Relaxed point defects in BeSiB2 (I41/amd)

Each is one defect in a periodic cell, named by the atoms that it adds and removes. Nearby atoms may have rearranged, and its site needn't be the most stable one. Unless it was free, the lattice is the bulk crystal's, which may come from another functional.

One Si vacancy (B36Be18Si17), relaxed in r2SCAN:
71
Lattice="-5.0456 -5.0456 -6.5059 -5.0456 5.0456 -6.5059 5.0456 5.0456 -6.5059" pbc="T T T"
B -5.042 5.043 -17.425
Be -5.065 3.363 -16.267
Si -3.365 5.036 -16.272
B -3.384 3.368 -15.103
B -3.381 6.703 -15.095
B -5.046 3.348 -14.233
B -1.701 3.365 -14.159
B -1.689 6.717 -14.15
Be -6.732 0.023 -12.972
Be -3.404 0.043 -13.002
Si -1.703 1.703 -13.002
Si -5.117 1.76 -13.006
Be -3.542 3.484 -13.036
Si -1.685 5.033 -12.993
B -3.389 1.707 -11.867
B 0.004 1.687 -11.866
B 0.028 5.036 -11.853
B 0.004 8.405 -11.873
B -6.738 1.661 -11.824
B -3.353 5.038 -11.835
B -6.708 3.379 -10.953
B -6.729 -0.006 -10.902
B -3.377 0.005 -10.91
B -3.375 3.38 -10.921
B 0.009 3.364 -10.915
B 0.003 6.717 -10.92
Be -6.736 -1.69 -9.759
Be -3.353 -1.679 -9.751
Si -5.052 -0.007 -9.759
Si -1.683 -0.006 -9.772
Be -6.725 1.692 -9.767
Be -3.365 1.681 -9.759
Be 0 1.675 -9.765
Si -1.68 3.366 -9.759
Si 1.691 3.361 -9.753
Be -3.371 5.046 -9.753
Be -0.002 5.044 -9.759
Si -1.684 6.737 -9.765
Si 1.678 6.724 -9.759
Si -5.051 3.363 -9.746
B -5.052 -1.683 -8.615
B -1.667 -1.663 -8.564
B -5.041 1.669 -8.608
B -1.666 1.671 -8.597
B 1.672 5.049 -8.598
B -1.681 5.055 -8.603
B -3.385 -1.693 -7.694
B -3.338 1.657 -7.651
B -0.008 1.692 -7.682
B -3.359 5.049 -7.652
B -0.01 5.074 -7.665
B 3.359 5.05 -7.645
Be -5.021 -5.021 -6.506
Si -3.314 -3.314 -6.506
Be -5.022 -1.686 -6.545
Si -3.285 -0.071 -6.512
Be -0.048 -0.048 -6.506
Be -1.562 1.504 -6.482
Be -5.003 1.642 -6.516
Be 1.563 1.563 -6.506
Si -3.343 3.343 -6.515
Si -0.012 3.36 -6.525
Si 3.352 3.352 -6.506
B -1.68 3.344 -5.359
B 1.671 3.357 -5.368
B -1.697 -0.001 -5.285
B -1.678 1.661 -4.415
B 1.657 1.664 -4.422
Be -1.682 -0.019 -3.251
Si -0.01 1.681 -3.246
B -0.002 0.003 -2.093
